Relaxed point defects in Gd2Cr3O12 (C2/c)

Each is one defect in a periodic cell, named by the atoms that it adds and removes. Nearby atoms may have rearranged, and its site needn't be the most stable one. Unless it was free, the lattice is the bulk crystal's, which may come from another functional.

One interstitial Cu atom (Cr6CuGd4O24, net moment 1 μB), relaxed in r2SCAN with the lattice free:
35
Lattice="-0.0256 5.6434 10.6289 3.6002 -11.361 -10.607 -0.0347 22.7321 21.1718" pbc="T T T"
Cu 1.685 -4.209 -3.118
O 3.187 -5.126 -2.198
Cr 2.636 -1.533 -0.921
O 1.319 -0.573 -0.467
O 3.053 -2.512 0.299
O 3.138 0.608 1.126
O 0.527 2.266 3.124
O 3.128 3.434 3.996
O 2.283 0.626 4.12
Cr 0.922 1.448 4.472
O 0.568 5.155 5.722
O 1.298 2.405 5.792
Gd 2.8 4.323 6.237
O 2.298 6.186 7.503
Cr 0.993 7.087 7.963
O 2.164 3.274 8.322
O 1.437 7.949 9.382
Gd 2.665 9.948 9.653
Gd 0.879 7.058 11.516
O 2.207 9.056 11.922
O 1.278 13.591 12.803
Cr 2.664 9.96 13.258
O 1.415 10.895 13.663
Gd 0.923 12.811 15.012
O 3.128 11.906 15.461
O 2.252 14.725 15.537
Cr 2.728 15.699 16.744
O 0.467 13.655 17.192
O 1.429 16.689 17.15
O 3.048 14.849 18.102
O 0.361 16.294 19.906
O 0.493 19.489 20.842
O 2.206 17.53 21.594
Cr 0.864 18.46 22.049
O 0.315 22.244 23.419
